Relaxed surfaces of La3Y2Al3O12 (Ia-3d)

Miller indices refer to the conventional cell with roughly a = 13.0 Å. A slab's termination, or an adsorbate's site, needn't be the most stable one. Unless it was free, the lattice is the bulk crystal's, which may come from another functional.

A (100) slab with Al2La10Y4O22 beyond the crystal's formula (Al56La64O238Y40), relaxed in r2SCAN:
398
Lattice="12.9831 0 0 0 25.9662 0 0 0 31.8689" pbc="T T F"
O 6.031 0.157 7.955
La 3.807 0.337 8.055
La 9.775 6.527 8.057
La 3.27 13.001 8.062
La 9.752 19.49 8.083
O 11.965 5.937 8.327
O 7.495 7.053 8.294
O 1.061 12.383 8.324
O 5.505 13.554 8.322
O 11.949 18.846 8.321
O 7.504 20.014 8.345
O 7.572 2.908 8.71
O 1.016 3.677 8.768
O 5.479 9.378 8.766
O 11.982 10.106 8.783
O 7.554 15.848 8.795
O 1.042 16.59 8.785
O 5.439 22.299 8.847
O 11.958 23.024 8.815
Al 6.511 1.525 9.036
O 4.872 2.246 9.032
O 10.641 1.352 9.223
O 2.366 7.792 9.23
O 8.837 11.672 9.228
O 10.684 14.308 9.235
O 4.194 18.167 9.223
O 2.359 20.875 9.218
O 8.887 24.606 9.288
Al 12.838 4.841 9.441
La 6.494 4.994 9.371
Al 6.651 8.193 9.406
Al 0.17 11.298 9.431
Al 6.374 14.666 9.43
Al 12.856 17.781 9.435
Al 0.178 24.238 9.378
La 12.9 1.603 9.483
O 4.269 5.031 9.49
La 0.091 8.064 9.487
La 6.57 11.441 9.461
La 12.949 14.54 9.483
La 6.463 17.913 9.472
La 0.093 21.012 9.468
Al 6.627 21.12 9.453
Y 3.337 22.756 9.455
La 6.616 24.3 9.474
Y 9.594 3.138 9.58
Y 2.998 3.326 9.566
Y 3.428 9.598 9.569
Y 9.926 9.893 9.57
Y 9.61 16.106 9.567
Y 3.098 16.394 9.571
Y 9.937 22.81 9.631
O 2.455 1.146 9.87
O 9.127 5.343 9.878
O 10.369 7.69 9.893
O 3.872 11.801 9.887
O 2.654 14.175 9.89
O 9.142 18.285 9.913
O 10.391 20.621 9.93
O 4.031 24.955 9.872
O 11.7 3.709 10.205
O 7.81 9.299 10.168
O 1.307 10.159 10.201
O 5.219 15.788 10.188
O 11.726 16.654 10.225
O 7.808 22.218 10.216
O 1.26 23.151 10.298
O 7.081 0.611 10.473
O 5.887 7.045 10.546
O 12.407 25.45 10.508
O 0.646 5.965 10.594
O 12.375 12.436 10.579
O 7.141 13.518 10.583
O 0.656 18.934 10.566
O 5.876 19.977 10.613
La 9.753 -0.001 10.898
La 9.748 13.002 10.915
La 3.334 19.583 10.866
La 3.24 6.477 10.955
Al 3.216 0.063 11.087
Al 9.752 6.508 11.12
Al 3.258 12.984 11.117
Al 9.767 19.45 11.153
O 3.802 22.108 11.488
O 9.178 2.543 11.563
O 2.71 3.901 11.618
O 3.805 9.013 11.566
O 10.299 10.454 11.571
O 9.212 15.515 11.564
O 2.721 16.947 11.567
O 10.312 23.443 11.614
O 6.867 4.404 11.85
O 6.054 10.933 11.945
O 0.427 2.043 11.976
O 12.541 8.534 11.956
O 0.474 15.014 11.953
O 6.969 17.424 11.962
O 12.537 21.488 11.981
O 6.071 23.954 11.973
O 4.376 0.853 12.197
O 8.574 7.192 12.244
O 2.095 12.274 12.248
O 4.424 13.678 12.247
O 10.901 5.796 12.253
O 10.935 18.745 12.282
O 8.61 20.159 12.285
O 2.119 25.277 12.257
Y 6.485 0.113 12.585
Y 6.475 6.542 12.643
La 4.87 16.277 12.64
La 11.322 3.191 12.696
Al 8.034 3.303 12.691
Y 0.018 6.443 12.702
La 1.657 9.705 12.678
Al 11.417 9.693 12.732
Al 4.926 9.778 12.721
La 8.15 9.78 12.666
Y 12.969 12.934 12.687
Y 6.527 13.027 12.682
Al 1.599 16.182 12.715
La 11.359 16.201 12.678
Al 8.093 16.266 12.733
Y 0.071 19.419 12.683
Y 6.502 19.516 12.709
La 1.676 22.675 12.659
Al 4.92 22.787 12.695
La 8.14 22.785 12.701
Y 12.972 25.895 12.657
Al 1.556 3.181 12.763
Al 11.429 22.655 12.755
La 4.788 3.365 12.851
O 10.911 0.707 13.097
O 4.413 5.801 13.139
O 2.079 7.204 13.127
O 8.584 12.262 13.118
O 10.914 13.694 13.116
O 4.444 18.754 13.12
O 2.13 20.205 13.088
O 8.543 25.303 13.069
O 6.87 2.173 13.421
O 0.404 4.36 13.44
O 6.084 8.61 13.409
O 12.576 10.85 13.432
O 6.931 15.103 13.423
O 0.444 17.331 13.433
O 6.069 21.611 13.401
O 12.586 23.828 13.438
O 9.223 4 13.835
O 2.8 15.483 13.837
O 2.744 2.515 13.922
O 10.21 9.006 13.857
O 3.728 10.46 13.855
O 9.288 16.944 13.874
O 10.221 21.972 13.88
O 3.728 23.453 13.857
Al 9.721 0.006 14.24
Al 3.234 6.499 14.295
La 9.729 6.491 14.342
La 3.261 12.986 14.332
Al 9.75 12.981 14.27
Al 3.274 19.481 14.258
La 3.253 25.958 14.331
La 9.765 19.481 14.365
O 0.689 0.439 14.747
O 7.167 6.036 14.736
O 5.787 25.552 14.709
O 12.268 6.936 14.773
O 5.794 12.542 14.762
O 0.713 13.419 14.771
O 7.228 19.045 14.791
O 12.318 19.9 14.788
O 11.783 2.766 15.218
O 5.269 3.742 15.233
O 1.169 9.256 15.238
O 7.663 10.214 15.223
O 5.366 16.717 15.225
O 7.665 23.214 15.213
O 11.843 15.749 15.254
O 1.172 22.222 15.265
O 9.006 1.172 15.415
O 10.465 11.82 15.45
O 9.041 14.145 15.449
O 2.537 18.323 15.429
O 10.427 24.801 15.412
O 2.527 5.32 15.454
O 3.956 7.659 15.456
O 3.975 20.635 15.455
La 6.48 1.628 15.925
Al 12.953 1.593 15.915
Y 9.705 3.249 15.922
La 12.96 4.844 15.949
Al 6.469 4.893 15.929
La 6.484 8.132 15.921
Al 12.979 8.096 15.94
Y 3.246 9.737 15.934
Y 9.737 9.737 15.934
La 0.008 11.343 15.948
Al 6.496 11.378 15.929
Al 0.022 14.581 15.94
La 6.515 14.63 15.92
Y 9.769 16.225 15.947
Y 3.292 16.255 15.87
La 0.012 17.847 15.944
La 6.487 21.128 15.946
Y 3.246 22.72 15.934
Y 9.737 22.72 15.934
La 0.004 24.313 15.923
Al 6.477 24.379 15.891
Y 3.2 3.219 15.999
Al 6.522 17.882 15.954
Al 0.014 21.062 15.978
O 3.954 1.152 16.44
O 10.434 5.329 16.42
O 9.01 7.655 16.419
O 2.535 11.816 16.413
O 3.965 14.155 16.415
O 2.516 24.806 16.414
O 10.469 18.303 16.454
O 9.048 20.64 16.457
O 1.125 2.757 16.644
O 7.632 3.726 16.615
O 11.811 9.261 16.646
O 5.322 10.219 16.631
O 1.222 15.733 16.636
O 5.319 23.219 16.603
O 7.691 16.709 16.651
O 11.81 22.227 16.656
O 12.247 0.43 17.078
O 5.779 6.056 17.098
O 0.698 6.933 17.107
O 7.207 12.538 17.096
O 12.308 13.438 17.133
O 5.803 19.036 17.121
O 7.156 25.541 17.081
O 0.705 19.889 17.16
La 3.231 6.489 17.537
La 9.746 12.984 17.526
La 3.238 19.483 17.538
La 9.71 25.96 17.504
Al 9.725 6.493 17.599
Al 3.258 12.976 17.574
Al 9.753 19.469 17.628
Al 3.217 25.96 17.611
O 3.748 16.96 17.947
O 10.187 2.531 17.995
O 3.692 3.992 18.032
O 2.764 9.014 18.014
O 9.265 10.469 18.012
O 10.252 15.475 18.034
O 2.763 21.988 18.012
O 9.253 23.468 17.989
O 6.047 2.144 18.436
O 12.543 4.372 18.446
O 6.899 8.625 18.436
O 6.087 15.115 18.429
O 12.605 17.302 18.448
O 6.889 21.613 18.431
O 0.408 10.865 18.46
O 0.423 23.83 18.468
O 2.048 0.72 18.749
O 4.412 12.271 18.741
O 2.079 13.674 18.73
O 8.561 5.78 18.753
O 10.89 7.212 18.751
O 8.564 18.768 18.771
O 10.931 20.138 18.8
O 4.362 25.236 18.78
La 1.703 16.11 19.018
Al 11.382 3.208 19.136
Al 1.566 9.696 19.148
Al 8.058 9.781 19.136
Al 4.935 16.294 19.106
Al 8.046 22.786 19.114
Y 6.42 0.056 19.186
La 1.622 3.197 19.229
Al 4.892 3.293 19.154
La 8.116 3.274 19.191
Y 12.948 6.448 19.187
Y 6.506 6.54 19.182
La 11.325 9.694 19.203
La 4.835 9.769 19.191
Y 0.016 12.932 19.226
Y 6.473 13.032 19.167
Al 11.441 16.172 19.178
La 8.153 16.283 19.173
Y 6.503 19.546 19.212
Al 1.572 22.654 19.174
La 11.335 22.656 19.168
La 4.816 22.766 19.21
Y 12.973 25.925 19.16
Y 0.006 19.362 19.284
O 8.54 0.73 19.587
O 2.067 5.796 19.622
O 4.396 7.201 19.621
O 10.9 12.282 19.625
O 8.574 13.678 19.616
O 4.373 20.164 19.612
O 10.865 25.282 19.583
O 2.115 18.621 19.672
O 12.506 2.05 19.907
O 6.018 4.461 19.916
O 0.438 8.541 19.924
O 6.934 10.94 19.913
O 6.065 17.432 19.893
O 0.421 21.487 19.896
O 6.938 23.953 19.888
O 12.608 15.071 20.019
O 3.771 2.528 20.302
O 10.263 3.959 20.305
O 9.176 9.02 20.298
O 2.687 10.462 20.303
O 3.781 15.573 20.251
O 10.297 16.932 20.306
O 9.163 21.998 20.255
O 2.689 23.333 20.381
Al 9.707 0.024 20.716
Al 9.723 12.967 20.749
Al 3.234 6.49 20.752
Al 3.276 19.412 20.782
La 3.252 12.998 20.914
La 9.727 6.473 20.954
La 9.722 19.476 20.971
La 3.158 25.858 21.003
O 5.835 0.54 21.303
O 12.333 5.956 21.286
O 7.1 7.039 21.29
O 0.605 12.43 21.323
O 5.846 13.509 21.275
O 0.616 25.464 21.256
O 12.394 18.864 21.396
O 7.067 19.991 21.361
O 7.749 2.821 21.643
O 5.232 22.29 21.571
O 1.273 3.687 21.681
O 5.184 9.316 21.668
O 11.665 10.176 21.701
O 7.775 15.765 21.664
O 11.666 23.223 21.653
O 9.084 24.82 21.939
O 10.333 1.19 21.956
O 3.838 5.3 21.979
O 2.619 7.674 21.982
O 9.105 11.785 21.975
O 10.348 14.131 21.991
O 4.037 18.329 21.998
O 2.46 20.485 21.997
Y 9.537 22.631 22.238
Y 3.394 3.081 22.297
Y 9.864 3.369 22.302
Y 9.549 9.581 22.299
Y 3.064 9.877 22.299
Y 3.494 16.149 22.303
Y 9.881 16.336 22.289
La 0.029 1.562 22.397
Al 6.619 1.694 22.434
Al 0.117 4.809 22.439
La 6.525 4.935 22.386
La 12.905 8.033 22.408
Al 6.322 8.177 22.438
La 6.401 11.411 22.382
O 2.223 14.443 22.379
Al 6.637 14.634 22.428
La 6.575 17.872 22.386
La 12.859 21.141 22.395
Y 3.154 22.685 22.414
Al 12.848 24.321 22.416
La 6.399 24.429 22.401
Al 12.824 11.282 22.463
La 12.981 14.481 22.498
Al 6.313 21.203 22.491
O 2.297 1.308 22.646
O 8.791 5.167 22.634
O 10.638 7.803 22.641
O 4.126 11.683 22.639
O 8.833 18.123 22.646
O 10.587 20.835 22.581
O 4.132 24.566 22.651
O 1.62 17.229 22.837
Al 12.963 17.95 22.833
O 1.052 23.141 23.022
O 5.45 2.885 23.084
O 11.921 3.627 23.074
O 7.493 9.368 23.085
O 1.013 10.096 23.103
O 5.475 15.798 23.101
O 7.517 22.416 23.053
O 11.903 16.567 23.159
O 7.525 0.628 23.548
O 0.987 5.92 23.546
O 5.431 7.092 23.545
O 7.51 13.538 23.542
O 11.971 25.427 23.524
O 11.98 12.422 23.575
La 3.222 6.474 23.807
La 9.7 12.948 23.812
La 2.684 19.138 23.814
La 9.723 25.951 23.786
O 0.461 19.318 23.914

A (100) slab with Al2La8Y4O22 beyond the crystal's formula (Al56La62O238Y40), relaxed in r2SCAN:
396
Lattice="12.9831 0 0 0 25.9662 0 0 0 32.7902" pbc="T T F"
O 11.878 12.853 7.888
La 9.881 13.023 8.401
La 3.294 6.316 8.517
La 3.222 19.654 8.499
O 3.836 4.116 8.729
O 4.73 17.932 8.748
O 2.666 21.854 8.728
O 1.824 8.052 8.816
O 9.203 10.7 8.831
O 10.168 15.399 8.835
O 12.758 4.501 9.234
O 12.55 17.332 9.241
O 6.728 21.488 9.218
O 6.123 2.085 9.302
O 6.92 8.676 9.265
O 6.121 15.261 9.297
O 0.383 23.895 9.297
O 0.416 10.666 9.377
O 1.818 0.929 9.69
O 8.414 5.562 9.677
O 11.162 7.468 9.712
O 4.606 12.05 9.704
O 1.898 13.923 9.72
O 8.341 18.548 9.699
O 11.08 20.431 9.671
O 4.684 25.048 9.687
Y 0.124 6.614 9.835
Y 0.023 12.826 9.756
Y 6.389 19.372 9.805
La 1.756 3.185 9.895
Al 4.94 3.274 9.876
Al 8.097 9.857 9.915
Al 11.36 16.166 9.888
Al 5.061 16.551 9.899
Al 1.563 22.703 9.871
La 4.746 22.791 9.889
Y 6.598 0.031 10.017
La 8.102 3.231 10.017
Y 6.635 6.618 10.038
Al 1.466 9.408 9.981
La 4.974 9.82 10.014
La 11.244 9.813 9.958
Y 6.392 13.191 10.048
La 1.518 16.144 9.973
La 8.238 16.218 9.997
Y 12.861 19.368 10.025
La 11.384 22.753 10.012
Y 12.887 25.947 10.016
O 4.421 7.154 10.298
O 2.089 18.816 10.271
O 8.613 0.835 10.415
O 2.192 5.722 10.424
O 8.541 13.648 10.432
O 4.321 20.236 10.412
O 10.871 25.148 10.414
O 10.901 12.335 10.488
Al 11.866 3.884 10.62
O 6.039 4.482 10.598
O 12.491 14.991 10.619
O 0.465 21.504 10.604
Al 7.619 22.097 10.61
O 6.954 11.007 10.679
O 12.536 2.247 10.783
O 3.715 15.899 10.838
O 6.947 23.733 10.78
O 2.795 10.131 10.911
O 3.784 2.56 11.035
O 10.18 3.912 11.03
O 0.373 8.475 11.011
O 6.151 17.477 10.952
O 9.305 22.074 11.022
O 2.719 23.416 11.031
O 9.195 9.067 11.085
O 10.292 16.944 11.105
La 3.249 0.001 11.278
La 9.779 6.507 11.293
La 3.14 12.879 11.31
La 9.716 19.485 11.293
Al 9.742 0.007 11.5
Al 3.325 6.452 11.596
Al 9.708 12.99 11.617
Al 3.185 19.5 11.579
O 12.284 5.447 11.709
O 7.198 20.536 11.693
O 5.868 0.52 11.982
O 7.184 7.024 12.037
O 0.695 12.407 11.957
O 5.744 13.562 12.035
O 12.312 18.951 12.024
O 0.63 25.453 11.981
O 7.692 2.829 12.438
O 5.309 9.282 12.423
O 1.183 16.668 12.392
O 11.789 23.143 12.436
O 1.284 3.651 12.478
O 11.716 10.203 12.485
O 7.741 15.755 12.501
O 5.215 22.324 12.467
O 10.468 1.146 12.713
O 4.058 5.308 12.73
O 2.607 7.592 12.735
O 3.899 18.353 12.718
O 2.452 20.646 12.714
O 9.014 24.832 12.71
O 8.999 11.821 12.776
O 10.426 14.161 12.766
Y 3.339 3.193 13.145
Y 3.186 9.706 13.119
Al 12.925 11.326 13.145
La 0.004 14.527 13.066
Y 3.305 16.216 13.057
Y 3.16 22.766 13.139
La 0.09 1.576 13.183
Al 6.557 1.653 13.171
Y 9.785 3.236 13.165
Al 0.093 4.76 13.175
La 6.562 4.891 13.177
La 12.888 8.124 13.23
Al 6.457 8.153 13.212
Y 9.671 9.708 13.177
La 6.447 11.401 13.167
Al 6.54 14.651 13.199
Y 9.797 16.281 13.184
Al 0.043 17.801 13.191
La 6.56 17.852 13.197
La 12.92 21.076 13.164
Al 6.407 21.215 13.16
Y 9.696 22.743 13.158
Al 12.925 24.317 13.168
La 6.404 24.396 13.179
O 3.928 11.778 13.53
O 2.559 14.139 13.482
O 8.971 18.372 13.541
O 2.546 1.153 13.562
O 9.034 5.313 13.576
O 10.483 7.61 13.553
O 10.444 20.661 13.563
O 3.948 24.811 13.561
O 5.408 2.804 13.897
O 11.878 3.642 13.875
O 7.597 9.313 13.921
O 1.101 10.145 13.86
O 5.376 15.834 13.868
O 11.877 16.651 13.904
O 7.601 22.332 13.867
O 1.091 23.162 13.89
O 5.831 19.939 14.235
O 7.231 0.485 14.336
O 0.664 6.031 14.257
O 12.258 12.516 14.311
O 7.212 13.453 14.335
O 0.725 18.993 14.339
O 12.249 25.483 14.334
O 5.774 6.964 14.356
Al 3.246 -0.002 14.729
Al 9.749 6.467 14.73
Al 3.242 12.979 14.675
Al 9.72 19.509 14.715
La 9.738 0.004 14.767
La 3.277 6.478 14.808
La 9.74 12.986 14.827
La 3.206 19.465 14.787
O 9.304 2.548 15.235
O 2.816 3.953 15.223
O 3.684 9.022 15.196
O 2.808 16.916 15.158
O 3.675 22.008 15.216
O 10.171 23.425 15.23
O 10.169 10.423 15.272
O 9.307 15.542 15.264
O 0.493 2.075 15.698
O 6.986 4.42 15.71
O 12.492 8.574 15.743
O 6.008 10.915 15.681
O 0.481 15.042 15.667
O 6.977 17.397 15.717
O 12.488 21.548 15.699
O 5.997 23.892 15.694
O 4.411 0.716 15.902
O 10.921 5.768 15.907
O 8.597 7.195 15.919
O 2.079 12.275 15.865
O 4.411 13.69 15.854
O 10.877 18.778 15.897
O 8.554 20.21 15.895
O 2.08 25.247 15.901
Al 1.648 16.218 16.335
Y 0 0 16.395
Y 6.492 0 16.395
Al 1.656 3.244 16.391
La 4.899 3.228 16.396
Al 8.149 3.247 16.407
La 11.389 3.233 16.403
Y 0.017 6.484 16.395
Y 6.507 6.482 16.417
Al 4.844 9.734 16.36
La 8.105 9.748 16.427
La 1.595 9.758 16.389
Y 0 12.983 16.395
Y 6.492 12.983 16.395
La 4.878 16.218 16.363
Al 8.139 16.232 16.43
La 11.389 16.209 16.401
Y 6.476 19.484 16.373
Y 12.966 19.482 16.395
La 1.595 22.733 16.388
Al 4.834 22.719 16.383
La 8.084 22.738 16.394
Al 11.327 22.723 16.399
Al 11.335 9.748 16.455
O 10.903 0.719 16.889
O 4.43 5.756 16.895
O 2.106 7.188 16.894
O 8.572 12.277 16.936
O 10.904 13.691 16.925
O 4.386 18.771 16.871
O 2.062 20.198 16.883
O 8.572 25.25 16.889
O 0.491 17.393 17.047
O 6.987 2.074 17.096
O 0.495 4.418 17.091
O 6.006 8.57 17.074
O 12.502 10.924 17.123
O 6.975 15.052 17.109
O 5.997 21.546 17.08
O 12.49 23.892 17.093
O 3.676 10.424 17.526
O 2.814 15.543 17.519
O 2.812 2.541 17.56
O 9.308 3.958 17.574
O 10.175 9.051 17.632
O 9.3 16.945 17.594
O 10.167 22.014 17.567
O 3.679 23.419 17.556
La 9.777 6.502 18.003
La 3.243 12.981 17.963
La 9.706 19.488 17.982
La 3.245 25.962 18.023
Al 9.737 0.002 18.061
Al 3.263 6.457 18.076
Al 9.742 12.988 18.116
Al 3.234 19.5 18.06
O 7.209 19.003 18.435
O 0.734 0.484 18.457
O 12.258 6.973 18.451
O 5.771 12.514 18.455
O 0.725 13.45 18.479
O 12.319 19.935 18.533
O 5.752 25.481 18.455
O 7.153 6.027 18.555
O 11.892 2.805 18.901
O 5.382 3.634 18.923
O 1.106 9.315 18.887
O 7.607 10.132 18.922
O 11.882 15.821 18.93
O 5.386 16.654 18.869
O 1.105 22.324 18.915
O 7.575 23.162 18.893
O 9.035 1.155 19.229
O 2.54 5.306 19.227
O 4.012 7.594 19.249
O 2.5 18.356 19.237
O 3.949 20.653 19.214
O 10.437 24.814 19.228
O 10.424 11.827 19.308
O 9.055 14.189 19.26
Al 0.058 1.649 19.622
La 6.579 1.57 19.611
Y 3.287 3.223 19.632
Al 6.576 4.752 19.63
La 0.063 4.89 19.626
La 6.424 8.114 19.593
Al 12.94 8.165 19.599
Y 3.186 9.685 19.606
Al 6.443 11.315 19.592
Al 0.058 14.641 19.645
La 6.536 14.565 19.623
Y 3.312 16.259 19.613
La 0.095 17.842 19.56
Al 6.526 17.814 19.579
La 6.421 21.076 19.613
Al 12.89 21.206 19.615
Y 3.198 22.73 19.625
Y 9.644 22.773 19.645
Al 6.426 24.313 19.619
La 12.893 24.391 19.608
Y 9.823 3.2 19.651
Y 9.678 9.75 19.733
La 12.979 11.439 19.724
Y 9.797 16.26 19.671
O 2.557 11.805 20.024
O 3.984 14.145 20.014
O 3.969 1.134 20.08
O 10.531 5.32 20.076
O 9.084 7.613 20.072
O 10.376 18.374 20.055
O 8.926 20.659 20.061
O 2.515 24.82 20.077
O 7.768 3.643 20.323
O 5.242 10.212 20.289
O 1.267 15.763 20.305
O 11.699 22.315 20.312
O 1.194 2.823 20.355
O 11.8 9.298 20.398
O 7.675 16.684 20.367
O 5.291 23.137 20.352
O 12.354 0.513 20.81
O 0.671 7.015 20.767
O 7.239 12.404 20.756
O 12.288 13.559 20.833
O 5.799 18.942 20.754
O 7.115 25.446 20.808
O 5.785 5.431 21.097
O 0.699 20.52 21.081
Al 9.798 6.467 21.211
Al 3.275 12.977 21.173
Al 9.658 19.514 21.194
Al 3.242 25.959 21.29
La 9.734 -0.001 21.512
La 3.268 6.482 21.498
La 9.843 13.087 21.48
La 3.204 19.459 21.497
O 2.692 9.022 21.685
O 3.788 16.9 21.705
O 10.264 2.55 21.76
O 3.678 3.892 21.768
O 6.832 8.489 21.838
O 12.61 17.491 21.779
O 2.803 22.055 21.76
O 9.199 23.407 21.755
O 10.188 15.836 21.879
O 6.036 2.233 22.01
O 9.268 10.068 21.952
O 0.447 23.72 22.007
O 6.029 14.959 22.111
Al 5.364 3.869 22.181
O 12.518 4.463 22.187
O 0.492 10.975 22.171
O 6.945 21.485 22.192
Al 1.117 22.082 22.17
O 2.082 13.632 22.303
O 2.112 0.818 22.376
O 8.662 5.73 22.378
O 4.443 12.318 22.359
O 10.792 20.245 22.366
O 4.37 25.131 22.375
O 10.894 7.15 22.519
O 8.562 18.812 22.493
Y 6.591 12.775 22.742
Y 0.096 0.019 22.774
La 1.599 3.214 22.778
Y 0.123 6.598 22.765
La 4.745 9.748 22.793
La 11.465 9.822 22.817
La 8.009 16.146 22.776
La 1.739 16.153 22.832
Al 11.517 16.558 22.809
Y 6.348 19.348 22.752
La 4.881 22.735 22.774
Y 6.385 25.935 22.773
La 8.237 3.175 22.901
Al 11.42 3.263 22.919
Al 7.922 9.415 22.891
Al 1.623 9.8 22.902
Al 4.886 16.109 22.875
Al 8.043 22.692 22.915
La 11.228 22.781 22.896
Y 6.594 6.594 22.985
Y 12.96 13.14 23.035
Y 12.859 19.353 22.955
O 8.299 0.919 23.103
O 1.903 5.535 23.119
O 4.642 7.419 23.092
O 11.085 12.043 23.071
O 8.377 13.916 23.086
O 1.821 18.498 23.079
O 4.569 20.404 23.114
O 11.165 25.037 23.1
O 12.567 15.3 23.413
O 12.6 2.071 23.493
O 0.433 8.634 23.549
O 6.862 10.705 23.493
O 6.063 17.291 23.526
O 6.86 23.881 23.488
O 6.255 4.478 23.572
O 0.225 21.465 23.557
O 8.253 8.035 24.042
O 2.816 10.568 23.955
O 3.781 15.266 23.959
O 11.159 17.915 23.974
O 10.317 4.113 24.063
O 9.147 21.85 24.061
La 9.761 6.313 24.291
La 9.689 19.65 24.273
La 3.102 12.943 24.389
O 1.105 13.113 24.902
